Relaxed surfaces of Sc35GeN32 (P4/mmm)

Miller indices refer to the conventional cell with roughly a = 4.5 Å, c = 40.5 Å. A slab's termination, or an adsorbate's site, needn't be the most stable one. Unless it was free, the lattice is the bulk crystal's, which may come from another functional.

A (100) slab (3 Ge, 96 N and 105 Sc atoms), relaxed in r2SCAN with the first 68 atoms held:
204
Lattice="4.4864 0 0 0 40.4945 0 0 0 26.116" pbc="T T F"
Ge 2.243 0 11.936
Sc 0 2.261 11.936
N 0 4.413 11.936
Sc 2.243 4.597 11.936
N 2.243 6.717 11.936
Sc 0 6.777 11.936
N 0 8.972 11.936
Sc 2.243 9.021 11.936
N 2.243 11.231 11.936
Sc 0 11.258 11.936
N 0 13.487 11.936
Sc 2.243 13.504 11.936
Sc 0 15.75 11.936
N 2.243 15.741 11.936
N 0 17.994 11.936
Sc 2.243 17.998 11.936
Sc 0 20.247 11.936
N 2.243 20.247 11.936
N 0 22.5 11.936
Sc 2.243 22.496 11.936
Sc 0 24.745 11.936
N 2.243 24.754 11.936
N 0 27.008 11.936
Sc 2.243 26.991 11.936
Sc 0 29.236 11.936
N 2.243 29.263 11.936
N 0 31.522 11.936
Sc 2.243 31.474 11.936
Sc 0 33.717 11.936
N 2.243 33.777 11.936
Sc 2.243 35.897 11.936
N 0 36.081 11.936
Sc 0 38.233 11.936
Sc 0 0 14.18
N 0 2.141 14.18
Sc 2.243 2.261 14.18
N 2.243 4.413 14.18
Sc 0 4.503 14.18
N 0 6.707 14.18
Sc 2.243 6.777 14.18
Sc 0 9.012 14.18
N 2.243 8.972 14.18
N 0 11.231 14.18
Sc 2.243 11.258 14.18
Sc 0 13.503 14.18
N 2.243 13.487 14.18
N 0 15.741 14.18
Sc 2.243 15.75 14.18
Sc 0 17.998 14.18
N 2.243 17.994 14.18
N 0 20.247 14.18
Sc 2.243 20.247 14.18
Sc 0 22.496 14.18
N 2.243 22.5 14.18
Sc 2.243 24.745 14.18
N 0 24.754 14.18
Sc 0 26.992 14.18
N 2.243 27.008 14.18
Sc 2.243 29.236 14.18
N 0 29.264 14.18
Sc 0 31.482 14.18
N 2.243 31.522 14.18
Sc 2.243 33.717 14.18
N 0 33.788 14.18
Sc 0 35.991 14.18
N 2.243 36.081 14.18
Sc 2.243 38.233 14.18
N 0 38.354 14.18
N 0 4.261 7.437
N 0 36.233 7.437
Sc 2.243 4.605 7.51
N 2.243 6.676 7.473
Sc 0 6.817 7.511
N 0 8.944 7.473
Sc 2.243 9.043 7.506
N 2.243 11.213 7.479
Sc 0 11.277 7.502
N 0 13.474 7.482
Sc 2.243 13.515 7.5
N 2.243 15.733 7.484
Sc 0 15.757 7.499
N 0 17.99 7.484
Sc 2.243 18.002 7.499
Sc 0 20.247 7.499
N 2.243 20.247 7.485
N 0 22.504 7.484
Sc 2.243 22.493 7.499
Sc 0 24.737 7.499
N 2.243 24.762 7.484
N 0 27.021 7.482
Sc 2.243 26.979 7.5
Sc 0 29.218 7.502
N 2.243 29.282 7.479
Sc 2.243 31.451 7.506
N 0 31.551 7.473
Sc 0 33.677 7.511
N 2.243 33.819 7.473
Sc 2.243 35.889 7.51
Sc 0 2.172 7.575
Sc 0 38.323 7.575
Ge 2.243 0 7.787
N 0 2.163 9.728
N 2.243 4.441 9.654
Sc 0 4.47 9.708
N 0 6.718 9.654
Sc 2.243 6.762 9.7
Sc 0 9.01 9.7
N 2.243 8.985 9.667
N 0 11.238 9.668
Sc 2.243 11.257 9.694
Sc 0 13.504 9.691
N 2.243 13.492 9.671
N 0 15.743 9.672
Sc 2.243 15.751 9.688
Sc 0 17.999 9.687
N 2.243 17.995 9.672
N 0 20.247 9.672
Sc 2.243 20.247 9.687
Sc 0 22.496 9.687
N 2.243 22.499 9.672
Sc 2.243 24.744 9.688
N 0 24.751 9.672
Sc 0 26.991 9.691
N 2.243 27.003 9.671
Sc 2.243 29.237 9.694
N 0 29.257 9.668
Sc 0 31.485 9.7
N 2.243 31.509 9.667
Sc 2.243 33.733 9.7
N 0 33.776 9.654
Sc 0 36.024 9.708
N 2.243 36.053 9.654
N 0 38.331 9.728
Sc 0 0 9.773
Sc 2.243 2.226 9.796
Sc 2.243 38.269 9.796
Ge 2.243 0 16.357
Sc 0 2.235 16.4
N 0 4.452 16.437
Sc 2.243 4.602 16.401
N 2.243 6.736 16.441
Sc 0 6.779 16.415
N 0 8.987 16.446
Sc 2.243 9.019 16.423
N 2.243 11.24 16.445
Sc 0 11.257 16.426
N 0 13.492 16.444
Sc 2.243 13.502 16.428
Sc 0 15.749 16.43
N 2.243 15.744 16.443
N 0 17.996 16.443
Sc 2.243 17.998 16.43
Sc 0 20.247 16.43
N 2.243 20.247 16.442
N 0 22.499 16.443
Sc 2.243 22.497 16.43
Sc 0 24.745 16.43
N 2.243 24.751 16.443
N 0 27.002 16.444
Sc 2.243 26.993 16.428
Sc 0 29.238 16.426
N 2.243 29.254 16.445
N 0 31.508 16.446
Sc 2.243 31.476 16.423
Sc 0 33.715 16.415
N 2.243 33.759 16.441
Sc 2.243 35.892 16.401
N 0 36.042 16.437
Sc 0 38.259 16.4
N 0 2.138 18.54
N 0 38.356 18.54
Sc 0 0 18.621
Sc 2.243 2.338 18.628
N 2.243 4.408 18.631
Sc 0 4.536 18.574
N 0 6.696 18.632
Sc 2.243 6.795 18.625
Sc 0 9.025 18.614
N 2.243 8.958 18.638
N 0 11.221 18.635
Sc 2.243 11.268 18.618
Sc 0 13.509 18.617
N 2.243 13.479 18.633
N 0 15.736 18.631
Sc 2.243 15.754 18.617
Sc 0 18 18.617
N 2.243 17.992 18.63
N 0 20.247 18.63
Sc 2.243 20.247 18.617
Sc 0 22.494 18.617
N 2.243 22.503 18.63
Sc 2.243 24.741 18.617
N 0 24.759 18.631
Sc 0 26.986 18.617
N 2.243 27.016 18.633
Sc 2.243 29.227 18.618
N 0 29.274 18.635
Sc 0 31.47 18.614
N 2.243 31.537 18.638
Sc 2.243 33.7 18.625
N 0 33.798 18.632
Sc 0 35.959 18.574
N 2.243 36.086 18.631
Sc 2.243 38.156 18.628

A (001) slab (1 Ge, 32 N and 35 Sc atoms), relaxed in r2SCAN with the first 56 atoms held:
68
Lattice="4.4864 0 0 0 4.4864 0 0 0 53.254" pbc="T T F"
N 2.243 0 11.863
N 0 2.243 11.863
Sc 0 0 11.953
Sc 2.243 2.243 12.047
N 0 0 14.157
Sc 2.243 0 14.227
Sc 0 2.243 14.227
N 2.243 2.243 14.167
N 2.243 0 16.422
N 0 2.243 16.422
Sc 0 0 16.462
Sc 2.243 2.243 16.471
N 0 0 18.681
Sc 2.243 0 18.708
Sc 0 2.243 18.708
N 2.243 2.243 18.681
N 2.243 0 20.937
N 0 2.243 20.937
Sc 0 0 20.953
Sc 2.243 2.243 20.954
N 0 0 23.191
Sc 2.243 0 23.2
Sc 0 2.243 23.2
N 2.243 2.243 23.191
Sc 0 0 25.448
N 2.243 0 25.444
N 0 2.243 25.444
Sc 2.243 2.243 25.448
N 0 0 27.697
Sc 2.243 0 27.697
Sc 0 2.243 27.697
N 2.243 2.243 27.697
Sc 0 0 29.946
Sc 2.243 2.243 29.946
N 2.243 0 29.95
N 0 2.243 29.95
N 0 0 32.204
Sc 2.243 0 32.195
Sc 0 2.243 32.195
N 2.243 2.243 32.204
Sc 0 0 34.442
Sc 2.243 2.243 34.441
N 2.243 0 34.458
N 0 2.243 34.458
N 0 0 36.714
Sc 2.243 0 36.686
Sc 0 2.243 36.686
N 2.243 2.243 36.713
Sc 0 0 38.932
Sc 2.243 2.243 38.924
N 2.243 0 38.972
N 0 2.243 38.972
N 0 0 41.238
Sc 2.243 0 41.167
Sc 0 2.243 41.167
N 2.243 2.243 41.227
Sc 0 0 7.496
Ge 2.243 2.243 7.789
N 0 0 9.584
Sc 2.243 0 9.697
Sc 0 2.243 9.697
Sc 2.243 2.243 43.345
Sc 0 0 43.444
N 2.243 0 43.546
N 0 2.243 43.546
Sc 2.243 0 45.637
Sc 0 2.243 45.637
N 0 0 45.748

A (201) slab (5 Ge, 160 N and 175 Sc atoms), relaxed in r2SCAN with the first 128 atoms held:
340
Lattice="4.4864 0 0 0 81.1131 0 0 0 25.9805" pbc="T T F"
N 0 22.342 10.934
Sc 2.243 22.338 10.934
Sc 0 62.894 10.934
N 2.243 62.898 10.934
Sc 0 24.583 11.058
N 2.243 24.592 11.059
N 0 65.148 11.059
Sc 2.243 65.139 11.058
N 0 26.842 11.184
Sc 2.243 26.826 11.183
Sc 0 67.383 11.183
N 2.243 67.399 11.184
Sc 0 29.068 11.307
N 2.243 29.094 11.308
Sc 2.243 69.624 11.307
N 0 69.651 11.308
Sc 2.243 31.301 11.431
N 0 31.35 11.433
Sc 0 71.867 11.431
N 2.243 71.907 11.433
Sc 0 33.541 11.555
N 2.243 33.602 11.558
Sc 2.243 74.098 11.555
N 0 74.169 11.559
Sc 2.243 35.718 11.675
N 0 35.902 11.685
Sc 0 76.369 11.68
N 2.243 76.458 11.685
Sc 0 38.05 11.804
Sc 2.243 78.607 11.804
N 0 78.728 11.811
Ge 2.243 40.308 11.93
Sc 0 80.865 11.93
N 0 1.889 12.048
Sc 2.243 2.01 12.055
Sc 0 42.566 12.055
Sc 0 4.248 12.179
N 2.243 4.159 12.174
N 0 44.715 12.174
Sc 2.243 44.899 12.184
N 0 6.448 12.3
Sc 2.243 6.519 12.304
N 2.243 47.015 12.301
Sc 0 47.076 12.304
N 2.243 8.71 12.426
Sc 0 8.75 12.428
N 0 49.267 12.426
Sc 2.243 49.315 12.428
N 0 10.965 12.551
Sc 2.243 10.993 12.552
Sc 0 51.549 12.552
N 2.243 51.523 12.551
Sc 0 13.234 12.676
N 2.243 13.218 12.675
N 0 53.774 12.675
Sc 2.243 53.791 12.676
N 0 15.469 12.8
Sc 2.243 15.478 12.801
Sc 0 56.034 12.801
N 2.243 56.025 12.8
Sc 0 17.722 12.925
N 2.243 17.719 12.925
N 0 58.275 12.925
Sc 2.243 58.279 12.925
N 0 19.968 13.049
Sc 2.243 19.968 13.049
Sc 0 60.525 13.049
N 2.243 60.525 13.049
Sc 0 22.214 13.174
N 2.243 22.218 13.174
N 0 62.774 13.174
Sc 2.243 62.77 13.174
N 0 24.467 13.299
Sc 2.243 24.459 13.298
Sc 0 65.015 13.298
N 2.243 65.024 13.299
Sc 0 26.702 13.422
N 2.243 26.718 13.423
N 0 67.275 13.423
Sc 2.243 67.258 13.422
Sc 2.243 28.943 13.547
N 0 28.971 13.548
Sc 0 69.5 13.547
N 2.243 69.527 13.548
Sc 0 31.186 13.671
N 2.243 31.226 13.673
Sc 2.243 71.734 13.67
N 0 71.783 13.673
Sc 2.243 33.417 13.794
N 0 33.488 13.798
Sc 0 73.974 13.794
N 2.243 74.034 13.798
Sc 0 35.688 13.92
N 2.243 35.778 13.925
Sc 2.243 76.151 13.915
N 0 76.334 13.925
Sc 2.243 37.926 14.044
Sc 0 78.483 14.044
N 0 38.047 14.051
Sc 0 40.184 14.169
Ge 2.243 80.741 14.169
Sc 0 1.886 14.294
N 0 42.322 14.288
Sc 2.243 42.442 14.294
N 0 4.035 14.413
Sc 2.243 4.218 14.424
N 2.243 44.591 14.413
Sc 0 44.681 14.418
N 2.243 6.335 14.541
Sc 0 6.395 14.544
N 0 46.881 14.54
Sc 2.243 46.951 14.544
N 0 8.586 14.666
Sc 2.243 8.635 14.668
N 2.243 49.143 14.666
Sc 0 49.183 14.668
N 2.243 10.842 14.791
Sc 0 10.869 14.792
N 0 51.398 14.79
Sc 2.243 51.425 14.792
N 0 13.094 14.915
Sc 2.243 13.111 14.916
Sc 0 53.666 14.916
N 2.243 53.65 14.915
N 2.243 15.345 15.04
Sc 0 15.354 15.04
N 0 55.901 15.04
Sc 2.243 55.91 15.04
Sc 0 0.142 7.552
N 0 2.122 7.695
Sc 2.243 2.37 7.67
N 2.243 4.427 7.727
Sc 0 42.737 7.709
N 0 44.849 7.688
Sc 0 4.563 7.796
Ge 2.243 41.051 7.763
Sc 2.243 45.165 7.771
N 2.243 47.217 7.847
N 0 6.697 7.857
Sc 2.243 6.798 7.873
Sc 0 47.355 7.895
Sc 0 9.02 8.004
N 2.243 8.956 7.976
N 0 49.486 7.969
Sc 2.243 49.585 8.006
N 0 11.211 8.104
Sc 2.243 11.254 8.124
Sc 0 51.813 8.127
N 2.243 51.751 8.101
Sc 0 13.489 8.248
N 2.243 13.464 8.231
N 0 54.01 8.228
Sc 2.243 54.049 8.249
N 0 15.717 8.357
Sc 2.243 15.729 8.372
Sc 0 56.287 8.373
N 2.243 56.266 8.356
Sc 0 17.971 8.497
N 2.243 17.97 8.484
N 0 58.521 8.483
Sc 2.243 58.529 8.498
N 0 20.223 8.612
Sc 2.243 20.214 8.624
Sc 0 60.771 8.625
N 2.243 60.775 8.611
N 2.243 22.474 8.74
N 0 63.027 8.74
Sc 0 22.456 8.753
Sc 2.243 63.013 8.753
N 0 24.724 8.866
Sc 2.243 24.698 8.878
Sc 0 65.255 8.879
N 2.243 65.277 8.866
Sc 0 26.941 9.003
N 2.243 26.977 8.99
N 0 67.529 8.988
Sc 2.243 67.495 9.003
N 0 29.23 9.112
Sc 2.243 29.18 9.126
Sc 0 69.731 9.129
N 2.243 69.78 9.11
N 2.243 31.488 9.234
N 0 72.036 9.227
Sc 0 31.42 9.252
Sc 2.243 71.957 9.253
Sc 2.243 33.648 9.358
N 0 33.742 9.36
Sc 0 74.18 9.385
N 2.243 74.28 9.355
N 0 76.592 9.431
Sc 0 35.901 9.52
N 2.243 36.02 9.465
Sc 2.243 38.09 9.468
Sc 0 40.37 9.536
Sc 2.243 76.339 9.477
Sc 0 78.67 9.643
N 0 38.251 9.662
Ge 2.243 80.944 9.681
Sc 0 2.135 9.873
N 0 4.334 9.927
N 0 42.614 9.895
N 2.243 44.863 9.894
Sc 2.243 4.482 9.974
N 2.243 6.616 10.046
Sc 2.243 42.631 9.996
Sc 0 44.89 9.961
N 0 47.147 10.03
Sc 0 6.654 10.079
Sc 2.243 47.19 10.078
N 0 8.859 10.168
Sc 2.243 8.886 10.191
Sc 0 49.43 10.195
N 2.243 49.404 10.162
Sc 0 11.119 10.311
N 2.243 11.106 10.292
N 0 51.655 10.288
Sc 2.243 51.674 10.314
N 0 13.353 10.418
Sc 2.243 13.36 10.432
Sc 0 53.916 10.435
N 2.243 53.905 10.415
N 2.243 15.6 10.542
N 0 56.154 10.541
Sc 0 15.602 10.555
Sc 2.243 56.159 10.557
N 0 17.847 10.669
Sc 2.243 17.847 10.68
Sc 0 58.403 10.681
N 2.243 58.402 10.669
Sc 0 20.092 10.808
N 2.243 20.095 10.795
Sc 2.243 60.648 10.808
N 0 60.65 10.795
N 0 17.593 15.179
Sc 2.243 17.599 15.167
N 2.243 58.15 15.179
Sc 0 58.154 15.166
Sc 0 19.844 15.295
N 2.243 19.841 15.304
N 0 60.397 15.305
Sc 2.243 60.399 15.294
N 0 22.089 15.431
Sc 2.243 22.089 15.42
Sc 0 62.643 15.419
N 2.243 62.643 15.431
Sc 0 24.333 15.544
Sc 2.243 64.887 15.542
N 2.243 24.337 15.555
N 0 64.89 15.556
N 0 26.584 15.679
Sc 2.243 26.575 15.668
Sc 0 67.129 15.664
N 2.243 67.135 15.68
Sc 0 28.817 15.791
N 2.243 28.832 15.802
N 0 69.381 15.805
Sc 2.243 69.368 15.783
N 0 31.079 15.921
Sc 2.243 31.051 15.911
Sc 0 71.605 15.898
N 2.243 71.626 15.929
Sc 0 33.294 16.03
N 2.243 33.332 16.043
Sc 2.243 73.838 16.015
Sc 2.243 35.475 16.134
N 0 35.607 16.149
N 0 73.883 16.058
Sc 0 76.105 16.123
Ge 2.243 40.158 16.192
N 2.243 76.157 16.196
Sc 2.243 78.367 16.237
N 0 78.478 16.328
Sc 0 80.692 16.281
N 0 1.671 16.436
Sc 0 37.951 16.415
Sc 2.243 1.868 16.537
Sc 0 42.254 16.452
N 2.243 3.927 16.638
Sc 0 4.048 16.575
Sc 2.243 44.676 16.607
N 0 6.199 16.742
Sc 2.243 6.292 16.738
N 0 44.365 16.67
N 2.243 46.741 16.748
Sc 0 46.863 16.715
Sc 0 8.518 16.846
Sc 2.243 49.089 16.846
N 2.243 8.453 16.868
N 0 48.996 16.873
N 0 10.709 16.988
Sc 2.243 10.757 16.973
Sc 0 51.319 16.97
N 2.243 51.259 16.991
Sc 0 12.995 17.096
N 2.243 12.961 17.11
N 0 53.514 17.112
Sc 2.243 53.555 17.095
N 0 15.212 17.235
Sc 2.243 15.236 17.222
Sc 0 55.795 17.221
N 2.243 55.766 17.236
Sc 0 17.478 17.351
N 2.243 17.463 17.362
N 0 58.018 17.363
Sc 2.243 58.035 17.35
N 0 19.716 17.49
Sc 2.243 19.722 17.478
Sc 0 60.277 17.477
N 2.243 60.271 17.49
Sc 0 21.965 17.603
N 2.243 21.967 17.616
N 0 62.522 17.616
Sc 2.243 62.519 17.602
N 0 24.219 17.741
Sc 2.243 24.208 17.728
Sc 0 64.759 17.726
N 2.243 64.774 17.742
Sc 2.243 66.996 17.849
Sc 0 26.45 17.852
N 2.243 26.469 17.865
N 0 67.024 17.867
N 0 28.716 17.99
Sc 2.243 28.689 17.976
Sc 0 69.227 17.969
N 2.243 69.273 17.994
Sc 0 30.932 18.095
N 2.243 30.97 18.109
Sc 2.243 71.448 18.088
N 0 71.526 18.121
Sc 2.243 33.15 18.226
N 0 33.191 18.231
Sc 0 73.658 18.2
N 2.243 73.765 18.246
Sc 0 35.414 18.292
N 2.243 35.476 18.347
Sc 2.243 75.83 18.324
N 0 37.564 18.428
N 0 76.087 18.397
Sc 0 78.099 18.431
Sc 2.243 37.524 18.543

A (201) slab (5 Ge, 160 N and 175 Sc atoms), relaxed in r2SCAN with the first 144 atoms held:
340
Lattice="4.4864 0 0 0 81.1131 0 0 0 28.0951" pbc="T T F"
Sc 2.243 37.926 11.679
N 0 38.047 11.686
Sc 0 78.483 11.679
Sc 0 40.184 11.804
Ge 2.243 80.741 11.804
Sc 0 1.886 11.93
N 0 42.322 11.923
Sc 2.243 42.442 11.93
N 0 4.035 12.049
N 2.243 44.591 12.049
Sc 2.243 4.218 12.059
Sc 0 44.681 12.054
N 2.243 6.335 12.176
Sc 0 6.395 12.179
N 0 46.881 12.175
Sc 2.243 46.951 12.179
N 0 8.586 12.301
Sc 2.243 8.635 12.303
N 2.243 49.143 12.301
Sc 0 49.183 12.303
N 2.243 10.842 12.426
Sc 0 10.869 12.427
N 0 51.398 12.426
Sc 2.243 51.425 12.427
N 0 13.094 12.55
Sc 2.243 13.111 12.551
Sc 0 53.666 12.551
N 2.243 53.65 12.55
N 2.243 15.345 12.675
Sc 0 15.354 12.676
N 0 55.901 12.675
Sc 2.243 55.91 12.676
N 0 17.594 12.8
Sc 2.243 17.598 12.8
Sc 0 58.155 12.8
N 2.243 58.151 12.8
Sc 0 19.844 12.924
N 2.243 19.844 12.924
N 0 60.401 12.924
Sc 2.243 60.401 12.924
N 0 22.094 13.049
Sc 2.243 22.09 13.049
Sc 0 62.646 13.049
N 2.243 62.65 13.049
Sc 0 24.335 13.173
N 2.243 24.343 13.174
N 0 64.9 13.174
Sc 2.243 64.891 13.173
N 0 26.594 13.298
Sc 2.243 26.577 13.297
Sc 0 67.135 13.297
N 2.243 67.151 13.298
Sc 0 28.819 13.422
N 2.243 28.846 13.423
N 0 69.403 13.423
Sc 2.243 69.376 13.422
N 0 31.102 13.548
Sc 2.243 31.053 13.545
Sc 0 71.619 13.546
N 2.243 71.658 13.548
Sc 0 33.293 13.669
N 2.243 33.353 13.673
Sc 2.243 73.85 13.669
N 0 73.921 13.673
Sc 2.243 35.47 13.79
N 0 35.654 13.8
Sc 0 76.121 13.795
N 2.243 76.21 13.8
Sc 0 37.802 13.919
Sc 2.243 78.359 13.919
N 0 78.48 13.926
Ge 2.243 40.06 14.044
Sc 0 80.617 14.044
N 0 1.641 14.163
Sc 2.243 1.762 14.169
Sc 0 42.318 14.169
N 2.243 3.91 14.288
Sc 0 4 14.293
N 0 44.467 14.288
Sc 2.243 44.65 14.298
N 0 6.2 14.415
Sc 2.243 6.271 14.419
Sc 0 46.827 14.419
N 2.243 46.767 14.416
Sc 0 8.502 14.543
N 2.243 8.462 14.54
N 0 49.019 14.54
Sc 2.243 49.067 14.543
N 0 10.717 14.665
Sc 2.243 10.745 14.667
Sc 0 51.301 14.667
N 2.243 51.275 14.665
Sc 0 12.986 14.791
N 2.243 12.97 14.79
N 0 53.526 14.79
Sc 2.243 53.543 14.791
N 0 15.221 14.915
Sc 2.243 15.229 14.915
Sc 0 55.786 14.915
N 2.243 55.777 14.915
Sc 0 17.474 15.04
N 2.243 17.47 15.04
N 0 58.027 15.04
Sc 2.243 58.031 15.04
N 0 19.72 15.164
Sc 2.243 19.72 15.164
Sc 0 60.277 15.164
N 2.243 60.277 15.164
Sc 0 21.966 15.289
N 2.243 21.969 15.289
N 0 62.526 15.289
Sc 2.243 62.522 15.289
N 0 24.219 15.413
Sc 2.243 24.21 15.413
Sc 0 64.767 15.413
N 2.243 64.776 15.413
Sc 0 26.454 15.537
N 2.243 26.47 15.538
N 0 67.027 15.538
Sc 2.243 67.01 15.537
N 0 28.723 15.663
Sc 2.243 28.695 15.661
Sc 0 69.252 15.661
N 2.243 69.278 15.663
Sc 0 30.938 15.786
N 2.243 30.978 15.788
N 0 71.534 15.788
Sc 2.243 71.486 15.785
N 0 33.24 15.913
Sc 2.243 33.169 15.909
Sc 0 73.726 15.909
N 2.243 73.786 15.912
Sc 0 35.44 16.035
N 2.243 35.529 16.04
Sc 2.243 75.903 16.03
N 0 76.086 16.04
Sc 2.243 37.678 16.159
N 0 37.799 16.166
Sc 0 78.235 16.159
Sc 0 39.936 16.284
Ge 2.243 80.493 16.284
Sc 0 1.638 16.409
N 0 42.073 16.402
Sc 2.243 42.194 16.409
Sc 0 2.258 7.54
N 0 4.263 7.579
Sc 2.243 4.536 7.65
N 2.243 6.595 7.725
Sc 0 6.713 7.774
N 0 8.837 7.85
Sc 2.243 8.923 7.885
Sc 0 11.144 8.004
N 2.243 11.091 7.978
N 0 13.341 8.104
Sc 2.243 13.375 8.124
Sc 0 15.611 8.246
N 2.243 15.591 8.23
N 0 17.842 8.355
Sc 2.243 17.85 8.37
Sc 0 20.091 8.494
N 2.243 20.093 8.48
N 0 22.345 8.604
Sc 2.243 22.332 8.618
Sc 0 24.571 8.742
N 2.243 24.597 8.728
Sc 2.243 26.809 8.868
N 0 26.851 8.852
Sc 0 29.043 8.993
N 2.243 29.106 8.974
Sc 2.243 31.27 9.119
N 0 31.367 9.093
Sc 0 33.489 9.244
N 2.243 33.623 9.21
Sc 2.243 35.686 9.344
N 0 36.026 9.298
Sc 0 38.116 9.518
Sc 0 80.884 9.629
N 0 1.877 9.686
Sc 2.243 2.022 9.762
N 2.243 4.211 9.778
Sc 0 42.505 9.77
N 0 44.638 9.796
Sc 0 4.265 9.855
N 0 6.484 9.912
Ge 2.243 40.279 9.854
Sc 2.243 44.913 9.88
Sc 2.243 6.533 9.96
N 2.243 8.741 10.042
N 2.243 46.996 9.974
Sc 0 47.096 10.011
Sc 0 8.764 10.078
N 0 49.247 10.097
Sc 2.243 49.324 10.128
N 0 10.986 10.166
Sc 2.243 11.001 10.191
N 2.243 51.507 10.228
Sc 0 13.241 10.311
N 2.243 13.232 10.291
Sc 0 51.557 10.251
N 0 15.478 10.416
Sc 2.243 15.482 10.432
N 0 53.762 10.355
Sc 2.243 53.794 10.374
N 2.243 17.724 10.54
Sc 0 56.035 10.498
N 2.243 56.015 10.482
Sc 0 17.726 10.555
N 0 58.268 10.607
Sc 2.243 58.278 10.622
N 0 19.971 10.665
Sc 2.243 19.97 10.679
Sc 0 60.522 10.746
N 2.243 60.521 10.732
Sc 0 22.214 10.803
N 2.243 22.218 10.789
N 0 24.466 10.913
Sc 2.243 24.458 10.929
N 0 62.774 10.857
Sc 2.243 62.765 10.87
N 2.243 26.713 11.037
Sc 0 65.008 10.995
N 2.243 65.026 10.981
Sc 0 26.7 11.055
Sc 2.243 67.248 11.119
N 0 67.279 11.104
Sc 2.243 28.942 11.182
N 0 28.964 11.159
Sc 0 69.486 11.244
N 2.243 69.533 11.228
Sc 0 31.184 11.312
N 2.243 31.212 11.282
N 0 71.79 11.346
Sc 2.243 33.427 11.434
N 0 33.478 11.393
Sc 2.243 71.715 11.367
N 2.243 35.745 11.503
Sc 0 73.943 11.497
N 2.243 74.037 11.473
N 0 76.365 11.542
Sc 0 35.711 11.556
Sc 2.243 76.106 11.587
Sc 2.243 3.981 16.522
N 2.243 44.304 16.479
Sc 0 44.429 16.462
N 0 3.831 16.554
N 0 46.616 16.616
Sc 2.243 46.704 16.612
N 2.243 6.108 16.677
Sc 0 6.153 16.652
Sc 0 48.938 16.722
N 2.243 48.877 16.738
N 0 8.354 16.805
Sc 2.243 8.388 16.783
Sc 2.243 51.183 16.847
Sc 0 10.622 16.91
N 2.243 10.603 16.928
N 0 51.14 16.86
Sc 2.243 12.863 17.036
Sc 0 53.424 16.97
N 2.243 53.395 16.983
N 0 12.851 17.051
N 0 55.649 17.107
Sc 2.243 55.668 17.094
Sc 0 15.106 17.162
N 2.243 15.099 17.175
Sc 0 57.912 17.219
N 2.243 57.902 17.231
N 0 17.347 17.299
Sc 2.243 17.35 17.287
Sc 2.243 60.156 17.343
Sc 0 19.595 17.411
N 2.243 19.595 17.423
N 0 60.154 17.355
N 0 21.843 17.548
Sc 2.243 21.84 17.535
Sc 0 62.4 17.467
N 2.243 62.406 17.48
Sc 2.243 64.644 17.592
N 0 64.658 17.606
Sc 0 24.084 17.659
N 2.243 24.091 17.672
Sc 0 66.887 17.716
N 2.243 66.911 17.732
N 0 26.339 17.796
Sc 2.243 26.326 17.782
Sc 2.243 69.127 17.841
Sc 0 28.567 17.905
N 2.243 28.589 17.922
N 0 69.165 17.858
N 0 30.839 18.041
Sc 2.243 30.797 18.024
Sc 0 71.368 17.963
N 2.243 71.422 17.988
Sc 0 33.038 18.146
Sc 2.243 73.596 18.101
N 0 73.679 18.112
N 2.243 33.098 18.165
Sc 2.243 35.209 18.248
Sc 0 75.853 18.189
N 0 35.382 18.271
N 2.243 75.956 18.251
N 0 78.223 18.299
Ge 2.243 39.26 18.401
Sc 2.243 78.04 18.369
N 0 1.402 18.532
Sc 0 37.678 18.549
Sc 0 80.372 18.47
Sc 2.243 1.598 18.632
N 2.243 3.667 18.74
Sc 0 3.801 18.695
N 0 5.95 18.864
Sc 2.243 6.051 18.861
N 2.243 8.206 18.993
Sc 0 8.276 18.972
N 0 10.464 19.114
Sc 2.243 10.513 19.099
Sc 0 12.75 19.222
N 2.243 12.717 19.236
Sc 2.243 14.99 19.347
N 0 14.97 19.36
Sc 0 17.232 19.471
N 2.243 17.221 19.483
N 0 19.473 19.608
Sc 2.243 19.475 19.595
Sc 0 21.717 19.72
N 2.243 21.724 19.733
Sc 2.243 23.959 19.844
N 0 23.975 19.858
Sc 0 26.201 19.967
N 2.243 26.227 19.982
Sc 2.243 28.437 20.092
N 0 28.474 20.109
Sc 0 30.682 20.212
N 2.243 30.732 20.226
Sc 2.243 32.897 20.345
N 0 32.947 20.355
Sc 0 35.176 20.414
N 2.243 35.264 20.433
N 0 37.293 20.598
Sc 2.243 37.313 20.734
